Relaxed structures from a DFT study of H2S adsorbed on bare Al(111)

They can include metastable forms and reference structures, such as a clean host or a free molecule. Learned potentials proposed many of the starting structures, and made any amorphous part.

A slab (Al64H2S), relaxed in r2SCAN+rVV10 with the first 32 atoms held:
67
Lattice="11.281 0 0 -5.6405 9.7697 0 0 0 24" pbc="T T F"
Al 0 1.628 5
Al 2.82 1.628 5
Al 5.641 1.628 5
Al 8.461 1.628 5
Al -1.41 4.071 5
Al 1.41 4.071 5
Al 4.23 4.071 5
Al 7.051 4.071 5
Al -2.82 6.513 5
Al 0 6.513 5
Al 2.82 6.513 5
Al 5.641 6.513 5
Al -4.23 8.956 5
Al -1.41 8.956 5
Al 1.41 8.956 5
Al 4.23 8.956 5
Al 1.41 0.814 7.303
Al 4.23 0.814 7.303
Al 7.051 0.814 7.303
Al 9.871 0.814 7.303
Al 0 3.257 7.303
Al 2.82 3.257 7.303
Al 5.641 3.257 7.303
Al 8.461 3.257 7.303
Al -1.41 5.699 7.303
Al 1.41 5.699 7.303
Al 4.23 5.699 7.303
Al 7.051 5.699 7.303
Al -2.82 8.141 7.303
Al 0 8.141 7.303
Al 2.82 8.141 7.303
Al 5.641 8.141 7.303
Al 2.808 0.004 9.627
Al 5.625 0.009 9.622
Al 8.445 0.01 9.616
Al 11.275 0.003 9.617
Al 4.224 2.446 9.625
Al 1.404 2.461 9.614
Al 7.037 2.452 9.623
Al 9.85 2.452 9.614
Al -0.005 4.888 9.62
Al 2.801 4.882 9.613
Al 5.63 4.893 9.625
Al 8.447 4.897 9.625
Al -1.427 7.334 9.626
Al 1.392 7.34 9.616
Al 4.224 7.331 9.616
Al 7.043 7.332 9.631
Al -0.023 1.634 11.91
Al 2.812 1.633 11.943
Al -1.435 4.08 11.932
Al 4.224 4.076 11.941
Al -0.019 6.533 11.936
Al 2.803 6.532 11.913
Al 4.215 8.966 11.932
Al 5.629 1.636 11.956
Al 8.441 1.64 11.953
Al 1.396 4.082 12.048
Al 7.034 4.08 11.957
Al -2.839 6.525 11.968
Al 5.629 6.522 11.958
Al -4.243 8.962 11.962
Al -1.426 8.966 11.957
Al 1.392 8.971 11.951
S 1.49 4.139 14.796
H 1.177 2.844 14.999
H 0.215 4.534 14.986

A slab (Al64H2S), relaxed in r2SCAN+rVV10 with the first 32 atoms held:
67
Lattice="11.281 0 0 -5.6405 9.7697 0 0 0 24" pbc="T T F"
Al 0 1.628 5
Al 2.82 1.628 5
Al 5.641 1.628 5
Al 8.461 1.628 5
Al -1.41 4.071 5
Al 1.41 4.071 5
Al 4.23 4.071 5
Al 7.051 4.071 5
Al -2.82 6.513 5
Al 0 6.513 5
Al 2.82 6.513 5
Al 5.641 6.513 5
Al -4.23 8.956 5
Al -1.41 8.956 5
Al 1.41 8.956 5
Al 4.23 8.956 5
Al 1.41 0.814 7.303
Al 4.23 0.814 7.303
Al 7.051 0.814 7.303
Al 9.871 0.814 7.303
Al 0 3.257 7.303
Al 2.82 3.257 7.303
Al 5.641 3.257 7.303
Al 8.461 3.257 7.303
Al -1.41 5.699 7.303
Al 1.41 5.699 7.303
Al 4.23 5.699 7.303
Al 7.051 5.699 7.303
Al -2.82 8.141 7.303
Al 0 8.141 7.303
Al 2.82 8.141 7.303
Al 5.641 8.141 7.303
Al 2.802 0.007 9.623
Al 5.623 0.013 9.614
Al 8.455 0.003 9.619
Al 11.273 0.004 9.632
Al 1.397 2.446 9.627
Al 9.865 2.445 9.619
Al 4.214 2.451 9.621
Al 7.035 2.451 9.616
Al -0.007 4.902 9.614
Al 2.814 4.888 9.623
Al 5.625 4.895 9.621
Al 8.441 4.894 9.615
Al -1.415 7.33 9.616
Al 1.392 7.324 9.614
Al 4.22 7.337 9.627
Al 7.036 7.339 9.623
Al 5.62 1.643 11.947
Al 8.444 1.638 11.936
Al -1.435 4.076 11.915
Al 1.401 4.074 11.938
Al 7.028 4.081 11.948
Al -2.847 6.521 11.931
Al 2.813 6.519 11.938
Al -1.431 8.976 11.93
Al 1.393 8.973 11.917
Al -0.015 1.635 11.964
Al 2.803 1.639 11.955
Al 4.216 4.079 11.957
Al -0.018 6.523 12.046
Al 5.623 6.522 11.956
Al -4.251 8.967 11.963
Al 4.217 8.965 11.964
S -0.103 6.569 14.799
H 0.158 5.259 14.973
H 1.189 6.905 14.983

A slab (Al64H2S), relaxed in r2SCAN+rVV10 with the first 32 atoms held:
67
Lattice="11.281 0 0 -5.6405 9.7697 0 0 0 24" pbc="T T F"
Al 0 1.628 5
Al 2.82 1.628 5
Al 5.641 1.628 5
Al 8.461 1.628 5
Al -1.41 4.071 5
Al 1.41 4.071 5
Al 4.23 4.071 5
Al 7.051 4.071 5
Al -2.82 6.513 5
Al 0 6.513 5
Al 2.82 6.513 5
Al 5.641 6.513 5
Al -4.23 8.956 5
Al -1.41 8.956 5
Al 1.41 8.956 5
Al 4.23 8.956 5
Al 1.41 0.814 7.303
Al 4.23 0.814 7.303
Al 7.051 0.814 7.303
Al 9.871 0.814 7.303
Al 0 3.257 7.303
Al 2.82 3.257 7.303
Al 5.641 3.257 7.303
Al 8.461 3.257 7.303
Al -1.41 5.699 7.303
Al 1.41 5.699 7.303
Al 4.23 5.699 7.303
Al 7.051 5.699 7.303
Al -2.82 8.141 7.303
Al 0 8.141 7.303
Al 2.82 8.141 7.303
Al 5.641 8.141 7.303
Al 2.803 0.007 9.623
Al 5.623 0.013 9.614
Al 8.455 0.004 9.619
Al 11.273 0.005 9.632
Al 1.397 2.446 9.627
Al 9.865 2.446 9.619
Al 4.214 2.451 9.621
Al 7.035 2.452 9.616
Al -0.007 4.902 9.614
Al 2.814 4.888 9.623
Al 5.625 4.895 9.621
Al 8.441 4.894 9.615
Al -1.415 7.33 9.616
Al 1.392 7.325 9.614
Al 4.22 7.337 9.627
Al 7.036 7.339 9.623
Al 5.62 1.643 11.947
Al 8.444 1.638 11.936
Al -1.435 4.077 11.916
Al 1.401 4.074 11.938
Al 7.027 4.081 11.948
Al -2.848 6.521 11.931
Al 2.813 6.519 11.938
Al -1.43 8.976 11.931
Al 1.393 8.974 11.916
Al -0.015 1.635 11.964
Al 2.803 1.639 11.956
Al 4.216 4.079 11.957
Al -0.018 6.524 12.045
Al 5.623 6.523 11.956
Al -4.251 8.967 11.963
Al 4.217 8.965 11.964
S -0.106 6.573 14.798
H 0.209 5.275 14.98
H 1.172 6.962 14.982

A slab (Al64H2S), relaxed in r2SCAN+rVV10 with the first 32 atoms held:
67
Lattice="11.281 0 0 -5.6405 9.7697 0 0 0 24" pbc="T T F"
Al 0 1.628 5
Al 2.82 1.628 5
Al 5.641 1.628 5
Al 8.461 1.628 5
Al -1.41 4.071 5
Al 1.41 4.071 5
Al 4.23 4.071 5
Al 7.051 4.071 5
Al -2.82 6.513 5
Al 0 6.513 5
Al 2.82 6.513 5
Al 5.641 6.513 5
Al -4.23 8.956 5
Al -1.41 8.956 5
Al 1.41 8.956 5
Al 4.23 8.956 5
Al 1.41 0.814 7.303
Al 4.23 0.814 7.303
Al 7.051 0.814 7.303
Al 9.871 0.814 7.303
Al 0 3.257 7.303
Al 2.82 3.257 7.303
Al 5.641 3.257 7.303
Al 8.461 3.257 7.303
Al -1.41 5.699 7.303
Al 1.41 5.699 7.303
Al 4.23 5.699 7.303
Al 7.051 5.699 7.303
Al -2.82 8.141 7.303
Al 0 8.141 7.303
Al 2.82 8.141 7.303
Al 5.641 8.141 7.303
Al 2.811 0.009 9.625
Al 5.627 0.011 9.625
Al 8.456 0.003 9.619
Al 1.404 2.446 9.616
Al 4.223 2.448 9.63
Al 7.034 2.45 9.624
Al 9.853 2.456 9.616
Al -0.017 4.893 9.618
Al 2.814 4.888 9.616
Al 5.629 4.891 9.626
Al 8.445 4.893 9.625
Al -1.425 7.336 9.624
Al 1.389 7.336 9.614
Al 4.224 7.345 9.613
Al 7.045 7.33 9.625
Al 5.622 9.767 9.614
Al -0.017 1.643 11.914
Al 8.438 1.646 11.935
Al 1.393 4.078 11.934
Al 2.797 6.517 11.911
Al 5.628 6.52 11.944
Al -4.237 8.962 11.935
Al 1.388 8.964 11.941
Al 2.808 1.636 11.958
Al 5.621 1.64 11.963
Al -1.431 4.083 11.956
Al 4.216 4.076 11.956
Al 7.033 4.082 11.958
Al -2.834 6.521 11.96
Al -0.022 6.523 11.952
Al -1.425 8.965 11.957
Al 4.213 8.963 12.045
S 4.175 8.89 14.846
H 9.674 0.448 15.025
H 5.511 8.956 15.005

A slab (Al64H2S), relaxed in rev-vdW-DF2 with the first 32 atoms held:
67
Lattice="11.4311 0 0 -5.7155 9.8996 0 0 0 24.3192" pbc="T T F"
Al 0 1.65 5.066
Al 2.857 1.65 5.066
Al 5.716 1.65 5.066
Al 8.573 1.65 5.066
Al -1.429 4.125 5.066
Al 1.429 4.125 5.066
Al 4.286 4.125 5.066
Al 7.145 4.125 5.066
Al -2.857 6.6 5.066
Al 0 6.6 5.066
Al 2.857 6.6 5.066
Al 5.716 6.6 5.066
Al -4.286 9.075 5.066
Al -1.429 9.075 5.066
Al 1.429 9.075 5.066
Al 4.286 9.075 5.066
Al 1.429 0.825 7.4
Al 4.286 0.825 7.4
Al 7.145 0.825 7.4
Al 10.002 0.825 7.4
Al 0 3.3 7.4
Al 2.858 3.3 7.4
Al 5.716 3.3 7.4
Al 8.573 3.3 7.4
Al -1.429 5.775 7.4
Al 1.429 5.775 7.4
Al 4.286 5.775 7.4
Al 7.145 5.775 7.4
Al -2.857 8.249 7.4
Al 0 8.249 7.4
Al 2.858 8.249 7.4
Al 5.716 8.249 7.4
Al 1.444 2.481 9.737
Al 10.003 2.471 9.746
Al 0.016 4.941 9.742
Al 2.86 4.934 9.736
Al 1.433 7.426 9.747
Al 4.303 7.416 9.75
Al 2.865 9.897 9.745
Al 4.305 2.465 9.758
Al 7.152 2.473 9.751
Al 5.727 4.946 9.759
Al -2.85 4.951 9.757
Al -4.273 7.417 9.764
Al -1.425 7.418 9.758
Al -5.699 9.89 9.751
Al -2.848 9.89 9.76
Al 0.007 9.895 9.751
Al 0.017 1.637 12.082
Al 2.891 1.633 12.114
Al 5.744 1.635 12.126
Al 8.593 1.639 12.12
Al -1.413 4.113 12.1
Al 4.318 4.106 12.117
Al 7.168 4.111 12.129
Al -2.838 6.589 12.142
Al 0.021 6.593 12.105
Al 2.879 6.597 12.084
Al 5.742 6.587 12.135
Al -4.261 9.06 12.139
Al -1.404 9.061 12.13
Al 1.45 9.067 12.117
Al 4.31 9.065 12.11
Al 1.458 4.114 12.2
S 1.561 4.175 14.981
H 1.343 2.844 15.159
H 0.243 4.468 15.151

A slab (Al64H2S), relaxed in vdW-DF2 with the first 32 atoms held:
67
Lattice="11.5698 0 0 -5.7849 10.0198 0 0 0 24.6144" pbc="T T F"
Al 0 1.67 5.128
Al 2.892 1.67 5.128
Al 5.785 1.67 5.128
Al 8.678 1.67 5.128
Al -1.446 4.175 5.128
Al 1.446 4.175 5.128
Al 4.338 4.175 5.128
Al 7.231 4.175 5.128
Al -2.892 6.68 5.128
Al 0 6.68 5.128
Al 2.892 6.68 5.128
Al 5.785 6.68 5.128
Al -4.338 9.185 5.128
Al -1.446 9.185 5.128
Al 1.446 9.185 5.128
Al 4.338 9.185 5.128
Al 1.446 0.835 7.49
Al 4.338 0.835 7.49
Al 7.231 0.835 7.49
Al 10.124 0.835 7.49
Al 0 3.34 7.49
Al 2.892 3.34 7.49
Al 5.785 3.34 7.49
Al 8.678 3.34 7.49
Al -1.446 5.845 7.49
Al 1.446 5.845 7.49
Al 4.338 5.845 7.49
Al 7.231 5.845 7.49
Al -2.892 8.349 7.49
Al 0 8.349 7.49
Al 2.892 8.349 7.49
Al 5.785 8.349 7.49
Al 1.472 2.49 9.849
Al 2.919 4.995 9.848
Al -1.431 2.491 9.866
Al 4.371 2.486 9.874
Al 7.254 2.492 9.877
Al -2.873 4.999 9.88
Al 0.018 4.999 9.853
Al 5.813 4.996 9.878
Al -4.312 7.5 9.881
Al -1.427 7.503 9.88
Al 1.466 7.508 9.865
Al 4.367 7.501 9.867
Al -5.759 10.002 9.868
Al -2.867 10.002 9.879
Al 0.022 10.007 9.876
Al 2.912 10.009 9.869
Al 0.037 1.647 12.249
Al 1.488 4.154 12.243
Al 2.936 1.645 12.273
Al 5.827 1.645 12.297
Al 8.716 1.647 12.285
Al 4.381 4.149 12.274
Al -1.409 4.152 12.268
Al 7.271 4.15 12.298
Al -2.853 6.657 12.304
Al 0.04 6.658 12.27
Al 2.931 6.66 12.251
Al 5.824 6.657 12.289
Al -4.299 9.162 12.293
Al -1.404 9.161 12.298
Al 1.486 9.163 12.282
Al 4.377 9.164 12.269
H 1.505 2.742 15.79
H 0.122 4.115 15.819
S 1.471 4.088 15.887
